Relaxed structures: P63/mmc TaS2(0001) on Fm-3m La(111)

4 cells of TaS2(0001) on 3 of La(111), with [2-1-10] along [1-21]; the film is strained by −3.1% and −3.1% in the plane and +2.6% along its normal. The learned potential PET-MAD placed the film on the substrate, for up to three pairs of terminations. DFT then relaxed up to 6 Å on each side of the interface, with the rest of the substrate held and the rest of the film rigid, and the same atoms of each slab alone.

The interface (12 La, 16 S and 8 Ta atoms), relaxed in r2SCAN+rVV10:
36
Lattice="0 6.4357 0 -5.5734 -3.2178 0 0 0 33.6" pbc="T T F"
La -3.712 -0.01 6.584
La -5.57 3.208 6.584
La -1.854 3.208 6.584
La -5.567 1.062 9.379
La -1.851 1.062 9.379
La -3.709 4.279 9.379
La -3.365 -0.141 12.44
La -5.225 3.115 12.429
La -1.463 3.124 12.45
La -3.65 2.103 15.195
La -5.335 -1.168 15.562
La -1.631 5.289 15.563
S -3.418 -1.191 17.823
S -0.594 0.413 17.823
S -0.611 3.648 17.818
S -3.362 2.019 17.92
Ta -5.255 -1.183 19.461
Ta -2.446 0.396 19.477
Ta -5.251 2.023 19.471
Ta -2.454 3.657 19.475
S -3.406 -1.191 21.047
S -0.593 0.422 21.041
S -3.382 2.025 21.039
S -0.598 3.633 21.044
S -4.317 0.423 24.001
S -1.531 2.032 24.001
S -4.317 3.641 24.001
S -1.531 5.25 24.001
Ta -5.248 -1.188 25.581
Ta -2.462 0.421 25.581
Ta -5.248 2.03 25.581
Ta -2.462 3.639 25.581
S -4.32 0.423 27.172
S -1.533 2.032 27.172
S -4.32 3.641 27.172
S -1.533 5.25 27.172

The slab of Fm-3m La(111) alone (12 La atoms), relaxed in r2SCAN+rVV10:
12
Lattice="0 6.4357 0 -5.5734 -3.2178 0 0 0 21.6" pbc="T T F"
La -3.712 -0.01 6.51
La -5.57 3.208 6.51
La -1.854 3.208 6.51
La -5.567 1.062 9.305
La -1.851 1.062 9.305
La -3.709 4.279 9.305
La -0.151 1.909 12.332
La -3.881 1.909 12.391
La -2.009 5.146 12.488
La -3.936 -0.122 15.244
La -1.986 3.004 15.266
La -0.084 6.356 15.253

The strained slab of P63/mmc TaS2(0001) alone (16 S and 8 Ta atoms), relaxed in r2SCAN+rVV10:
24
Lattice="0 6.4357 0 -5.5734 -3.2178 0 0 0 22.4" pbc="T T F"
S -4.507 -1.57 6.536
S -1.72 0.038 6.535
S -4.507 1.647 6.536
S -1.72 3.256 6.536
Ta -3.58 0.033 8.126
Ta -0.794 1.641 8.126
Ta -3.581 3.251 8.126
Ta -0.794 4.86 8.126
S -4.507 -1.572 9.708
S -1.721 0.037 9.709
S -4.507 1.646 9.708
S -1.721 3.255 9.708
S -5.424 0.044 12.699
S -2.637 1.653 12.699
S -5.424 3.261 12.699
S -2.637 4.87 12.699
Ta -3.568 0.041 14.279
Ta -0.781 1.65 14.279
Ta -3.568 3.259 14.279
Ta -0.781 4.868 14.279
S -5.426 0.044 15.87
S -2.639 1.653 15.87
S -5.426 3.262 15.87
S -2.639 4.87 15.87
